Relaxed structures: P-6m2 LiPd(0001) on I4/mmm Pa(110)

4 cells of LiPd(0001) on 3 of Pa(110), with [11-20] along [1-13]; the film is strained by +0.2% and −0.2% in the plane and +0.1% along its normal. The learned potential PET-MAD placed the film on the substrate, for up to three pairs of terminations. DFT then relaxed up to 6 Å on each side of the interface, with the rest of the substrate held and the rest of the film rigid, and the same atoms of each slab alone.

The interface (12 Li, 15 Pa and 12 Pd atoms), relaxed in r2SCAN+rVV10:
39
Lattice="4.7705 2.7655 0 -4.7705 2.7655 0 0 0 38.4" pbc="T T F"
Pa -1.589 2.764 7.445
Pa 1.591 2.764 7.445
Pa 0.001 5.53 7.445
Pa -3.179 2.76 10.208
Pa 0.001 2.76 10.208
Pa 3.181 2.76 10.208
Pa 0 0 12.97
Pa -1.59 2.765 12.97
Pa 1.59 2.765 12.97
Pa -3.181 2.687 15.717
Pa -0.003 2.679 15.716
Pa 3.18 2.684 15.724
Pa -1.56 2.672 18.412
Pa 1.61 2.679 18.404
Pa 0.026 5.457 18.422
Pd 0.122 1.738 20.85
Pd -2.304 3.137 20.914
Pd 2.562 3.125 20.877
Pd 0.135 4.44 20.901
Li -1.47 1.745 23.015
Li -3.889 3.115 23.018
Li 0.932 3.091 23.021
Li -1.473 4.495 23.026
Pd 0.127 1.732 25.074
Pd -2.26 3.115 25.07
Pd 2.515 3.116 25.072
Pd 0.129 4.495 25.069
Li -1.464 1.734 27.118
Li -3.849 3.116 27.118
Li 0.921 3.116 27.118
Li -1.464 4.499 27.118
Pd 0.127 1.728 29.174
Pd -2.258 3.111 29.174
Pd 2.512 3.111 29.174
Pd 0.127 4.494 29.174
Li -1.471 1.729 31.081
Li -3.856 3.112 31.081
Li 0.914 3.112 31.081
Li -1.471 4.495 31.081

The strained slab of P-6m2 LiPd(0001) alone (12 Li and 12 Pd atoms), relaxed in r2SCAN+rVV10:
24
Lattice="4.7705 2.7655 0 -4.7705 2.7655 0 0 0 24" pbc="T T F"
Pd 0.18 1.807 6.951
Pd -2.205 3.189 6.96
Pd 2.566 3.189 6.95
Pd 0.18 4.572 6.951
Li -1.413 1.805 8.929
Li -3.797 3.187 8.93
Li 0.975 3.185 8.927
Li -1.41 4.571 8.93
Pd 0.179 1.811 11.046
Pd 2.564 3.193 11.047
Pd 0.179 4.575 11.046
Pd -2.207 3.193 11.05
Li -1.414 1.809 13.06
Li -3.799 3.192 13.06
Li 0.971 3.192 13.06
Li -1.414 4.574 13.06
Pd 0.177 1.804 15.116
Pd -2.208 3.187 15.116
Pd 2.562 3.187 15.116
Pd 0.177 4.569 15.116
Li -1.421 1.805 17.024
Li -3.806 3.188 17.024
Li 0.964 3.188 17.024
Li -1.421 4.57 17.024
